Relaxed surfaces of K5CuO4 (Cc)

Miller indices refer to the conventional cell with roughly a = 18.1 Å, b = 6.2 Å, c = 7.1 Å, beta = 93.6°. A slab's termination, or an adsorbate's site, needn't be the most stable one. Unless it was free, the lattice is the bulk crystal's, which may come from another functional.

A (31-1) slab (6 Cu, 30 K and 24 O atoms), relaxed in r2SCAN+U with the first 22 atoms held:
60
Lattice="9.3405 0 0 2.7727 11.0637 0 0 0 26.6047" pbc="T T F"
K 11.02 8.704 11.321
Cu 4.553 4.587 11.532
K 3.26 1.821 12.028
K 7.95 1.634 12.172
K 10.508 5.424 12.256
K 5.132 9.523 12.458
O 0.928 0.606 12.857
O 5.592 0.61 12.863
O 3.629 4.182 13.107
K 8.519 8.95 13.097
O 8.24 4.222 13.162
Cu 7.338 5.855 13.292
O 6.422 7.459 13.37
O 10.737 7.697 13.701
K 5.955 3.15 13.872
O 1.87 0.422 14.013
O 6.546 0.418 14.008
K 1.295 2.97 14.025
K 3.913 6.719 14.053
K 11.674 9.969 14.511
K 4.228 0.344 15.073
Cu 9.874 7.29 15.284
K 10.319 10.016 8.153
K 8.89 6.333 8.303
K 5.588 9.956 8.279
K 5.218 2.817 8.68
O 7.947 8.777 8.786
Cu 8.765 2.557 8.859
O 9.953 4.014 8.881
O 3.155 8.964 9.024
Cu 1.935 2.712 9.075
K 3.377 6.29 9.122
O 7.545 1.282 9.348
O 3.095 1.305 9.37
O 8.909 8.456 9.902
O 5.37 5.034 9.958
K 5.388 0.03 10.248
K 0.725 0.241 10.21
O 4.101 8.713 10.165
K 6.377 7.333 10.647
K 7.677 4.355 10.697
K 8.432 4.42 15.894
K 3.74 4.251 16.005
K 6.643 8.149 16.109
K 7.067 0.722 16.544
O 1.403 3.19 16.676
O 6.062 3.311 16.662
O 4.14 6.762 16.846
O 8.886 6.809 16.763
Cu 3.336 8.403 17.059
K 1.987 0.221 17.162
O 11.827 10.036 17.165
O 7.478 10.693 17.334
O 7.014 3.084 17.801
K 1.759 5.752 17.789
O 2.307 2.983 17.867
K 6.226 5.628 17.929
K 9.429 9.052 17.992
K 4.679 1.903 18.483
K 9.279 2.309 18.562

A (010) slab (8 Cu, 40 K and 32 O atoms), relaxed in r2SCAN+U with the first 48 atoms held:
80
Lattice="7.0503 0 0 -1.4296 17.952 0 0 0 30.8246" pbc="T T F"
O 5.216 1.043 12.078
O 2.234 3.934 12.344
O 3.789 13.736 12.344
O 0.282 16.49 12.304
O 0.979 4.76 12.354
O 4.522 7.514 12.394
O 5.045 12.91 12.353
O 0.976 10.019 12.619
K 4.548 3.251 13.277
K 2.986 11.389 13.503
K 3.402 0.044 13.816
Cu 4.536 8.764 13.786
K 6.927 0.044 13.945
K 2.764 6.23 13.854
K 6.289 6.23 13.907
K 2.069 14.971 13.899
K 5.594 14.971 13.862
Cu 1.011 8.764 13.975
K -0.54 11.389 14.258
K 1.023 3.251 14.484
O 4.501 10.019 15.142
O 5.76 3.934 15.417
O 4.504 4.76 15.408
O 0.996 7.514 15.367
O 1.52 12.91 15.408
O 0.264 13.736 15.417
O 3.807 16.49 15.458
O 1.69 1.043 15.683
K 3.834 12.227 16.341
K 3.7 2.413 16.567
Cu 3.821 17.74 16.849
K 6.309 5.995 16.926
K 2.687 9.02 16.879
K 2.049 15.206 16.918
K 2.783 5.995 16.962
K 6.213 9.02 17.009
K 5.574 15.206 16.97
Cu 0.296 17.74 17.039
K 0.175 2.413 17.321
K 0.309 12.227 17.547
O 5.216 1.043 18.205
O 0.282 16.49 18.43
O 2.234 3.934 18.471
O 0.979 4.76 18.481
O 4.522 7.514 18.521
O 5.045 12.91 18.48
O 3.789 13.736 18.471
O 0.976 10.019 18.746
K 0.372 5.782 7.81
K 0.675 0.86 8.093
O 6.731 3.123 8.235
K 4.21 2.65 8.463
O 6.082 4.121 9.143
O 2.615 0.763 9.567
O 0.936 7.317 9.696
K 2.709 5.817 10.705
Cu 4.007 0.924 10.786
Cu 0.622 17.469 10.848
K 0.442 2.562 10.873
K 6.259 5.909 10.861
K 2.584 8.902 10.992
K -0.708 8.995 11.049
K 4.499 16.246 11.172
K 0.4 12.821 11.62
K 4.64 3.845 19.205
K 1.689 7.27 19.652
K 3.532 0.019 19.775
K 5.394 17.878 19.832
Cu 4.862 8.493 19.977
Cu -0.233 9.9 20.038
K 3.252 11.538 19.952
K 2.019 14.885 19.963
K 5.519 14.793 20.12
O 3.747 16.293 21.128
O 5.426 9.739 21.258
O 1.842 13.097 21.682
K -0.03 11.626 22.361
O 2.491 12.099 22.589
K 3.485 9.836 22.731
K 3.182 14.758 23.014

A (31-1) slab (12 Cu, 60 K and 48 O atoms), relaxed in r2SCAN+U with the first 44 atoms held:
120
Lattice="2.7727 11.0637 0 -18.681 0 0 0 0 26.8159" pbc="T T F"
K -7.661 8.704 11.321
K 1.679 8.704 11.321
Cu -14.128 4.587 11.532
Cu -4.788 4.587 11.532
K -15.421 1.821 12.028
K -6.081 1.821 12.028
K -10.731 1.634 12.172
K -1.39 1.634 12.172
K -8.173 5.424 12.256
K 1.168 5.424 12.256
K -13.549 9.523 12.458
K -4.209 9.523 12.458
O -17.753 0.606 12.857
O -13.089 0.61 12.863
O -8.412 0.606 12.857
O -3.748 0.61 12.863
O -15.052 4.182 13.107
O -5.712 4.182 13.107
K -10.162 8.95 13.097
K -0.822 8.95 13.097
O -10.441 4.222 13.162
O -1.101 4.222 13.162
Cu -11.343 5.855 13.292
Cu -2.003 5.855 13.292
O -12.259 7.459 13.37
O -2.919 7.459 13.37
O -7.944 7.697 13.701
O 1.397 7.697 13.701
K -12.726 3.15 13.872
K -3.385 3.15 13.872
O -16.811 0.422 14.013
O -12.135 0.418 14.008
O -7.471 0.422 14.013
O -2.794 0.418 14.008
K -17.386 2.97 14.025
K -8.046 2.97 14.025
K -14.768 6.719 14.053
K -5.427 6.719 14.053
K -7.007 9.969 14.511
K 2.334 9.969 14.511
K -14.453 0.344 15.073
K -5.112 0.344 15.073
Cu -8.807 7.29 15.284
Cu 0.534 7.29 15.284
K 0.965 10.026 8.181
K -0.45 6.409 8.345
K -13.084 9.943 8.343
K -8.455 10.164 8.309
K -3.8 10.133 8.368
K -9.472 6.592 8.486
K -4.165 2.94 8.634
K -13.465 2.7 8.774
O -1.405 8.853 8.829
Cu -0.604 2.584 8.891
O 0.554 4.072 8.937
O -10.795 8.832 8.922
O -6.187 9.102 9.047
Cu -16.812 2.763 9.141
K -15.177 6.26 9.099
O -15.54 8.92 9.069
K -6.002 6.349 9.195
O -15.696 1.327 9.425
O -1.796 1.282 9.376
O -6.297 1.553 9.403
Cu -7.221 3.194 9.435
O -8.144 4.769 9.544
O -11.314 1.257 9.645
K -8.759 0.589 10.001
O -13.226 4.94 9.995
O -3.939 5.085 9.992
O -0.468 8.535 9.969
O -9.855 8.576 10.07
K -3.985 0.134 10.226
K -17.988 0.229 10.184
K -10.694 3.875 10.208
O -14.598 8.694 10.221
O -5.25 8.916 10.208
K -13.397 0.025 10.366
K -3.014 7.397 10.603
K -1.666 4.394 10.693
K -12.202 7.204 10.656
K -11.95 7.782 15.833
K -10.23 4.375 15.864
K -0.957 4.526 15.87
K -5.626 4.252 15.963
K -14.876 4.368 16.01
K -2.712 8.143 16.053
K -11.542 0.78 16.502
K -2.291 0.838 16.563
K -17.135 0.835 16.713
O -7.964 3.179 16.723
O -3.29 3.383 16.728
O -17.313 3.476 16.723
O -12.656 3.29 16.756
O -9.753 6.761 16.797
O -0.417 6.88 16.805
O -5.23 6.84 16.893
O -14.337 6.904 16.984
K -7.38 0.285 17.064
Cu -6.048 8.472 17.12
Cu -15.019 8.574 17.215
O -16.045 10.062 17.214
O -6.914 10.109 17.226
O -1.799 10.778 17.36
O -11.491 10.618 17.526
O -16.362 3.16 17.848
O -2.312 3.184 17.847
K -7.557 5.732 17.799
K -16.832 5.96 17.777
Cu -12.973 9.624 17.828
O -11.703 3.019 17.886
O -7.034 2.975 17.892
K -12.266 5.637 18.045
K -3.206 5.699 17.978
K -9.26 9.015 17.962
K 0.092 9.138 17.978
K -14.108 1.957 18.53
K -4.68 1.955 18.525
K -9.387 2.266 18.62
K -0.056 2.903 18.783

A (311) slab (6 Cu, 30 K and 24 O atoms), relaxed in r2SCAN+U with the first 20 atoms held:
60
Lattice="9.3405 0 0 -3.8517 11.6367 0 0 0 25.5398" pbc="T T F"
K -2.821 10.663 11.347
K 6.783 3.471 11.588
K 2.103 3.664 11.723
K 4.08 7.338 11.654
O 6.589 8.187 12.196
O -0.223 4.666 12.527
Cu 0.701 6.292 12.519
O 1.564 7.927 12.511
O 2.398 1.058 12.572
O 7.062 1.053 12.578
O 4.388 4.623 12.58
O -0.512 11.529 12.688
O 4.164 11.533 12.682
K 1.847 10.485 12.881
K 0.079 1.982 13.393
K 4.73 2.167 13.537
K 6.656 5.805 13.513
K -0.655 8.829 13.57
K 5.299 9.593 13.962
Cu 3.486 4.912 14.193
K 5.272 1.879 7.799
K 1.756 6.524 8.021
K 6.379 6.585 8.101
K -1.211 9.957 8.221
K 0.481 1.787 8.422
Cu 4.792 9.127 8.889
O 5.641 10.728 8.897
O 6.438 3.908 9.049
O 1.845 4.099 8.95
O 3.96 7.506 8.966
O 1.007 11.206 8.951
O 7.383 2.739 9.124
O 2.698 2.896 9.184
O -0.767 7.452 9.173
K 4.197 4.899 9.713
K -0.513 4.908 9.806
K 7.268 0.141 9.902
K 1.372 8.839 9.973
K 3.855 1.127 10.492
Cu -1.742 7.754 10.711
K 2.501 7.79 14.969
K 2.613 0.212 15.14
K 7.275 0.489 15.117
K 0.189 4.98 15.057
O 2.703 5.276 15.843
O 4.828 1.382 16.142
O -0.611 9.535 16.13
O 3.8 9.786 16.139
O 0.39 1.525 16.175
O 4.867 8.77 16.446
Cu 5.974 2.752 16.478
O 0.177 8.311 16.507
Cu -0.848 2.793 16.601
O 7.208 4.142 16.61
K 2.654 2.828 16.825
K 5.037 5.627 16.829
K -2.193 8.022 17.241
K 1.369 10.63 17.244
K 5.382 11.127 17.619
K 1.42 6.522 17.68

A (001) slab (4 Cu, 20 K and 16 O atoms), relaxed in r2SCAN+U with the first 16 atoms held:
40
Lattice="6.1268 0 0 3.0634 9.0044 0 0 0 29.4717" pbc="T T F"
K 3.667 6.404 12.691
O 7.663 4.897 12.767
O 4.55 2.152 13.003
Cu 3.158 0.908 13.116
O 4.866 8.658 13.181
O 7.654 5.82 13.953
K 3.037 3.573 14.663
K 6.145 3.809 14.664
K 6.062 0.786 14.808
K 5.75 7.452 15.293
K 2.46 6.684 16.205
O 4.59 5.177 16.281
O 1.577 2.432 16.517
Cu 2.969 1.188 16.63
O 7.388 8.938 16.695
O 4.6 6.1 17.467
K 5.51 1.456 8.323
K 5.257 6.988 8.374
O 4.582 4.699 9.264
K 2.228 5.876 9.275
O 7.233 8.315 9.391
Cu 2.811 0.582 9.546
O 1.453 1.773 9.728
O 4.501 5.621 10.456
K 3.065 3.264 11.124
K 6.064 3.575 11.185
K 6.145 0.444 11.458
K 6.516 7.207 11.792
K 3.182 3.88 18.051
K 6.122 1.136 18.246
K 6.272 4.369 18.367
K 5.993 7.753 18.869
O 8.09 6.031 19.319
O 4.552 2.72 20.014
Cu 3.129 1.611 20.279
O 1.621 0.605 20.422
O 7.285 5.618 20.541
K 8.593 8.2 20.787
K 3.719 5.028 20.865
K 6.658 2.777 21.407
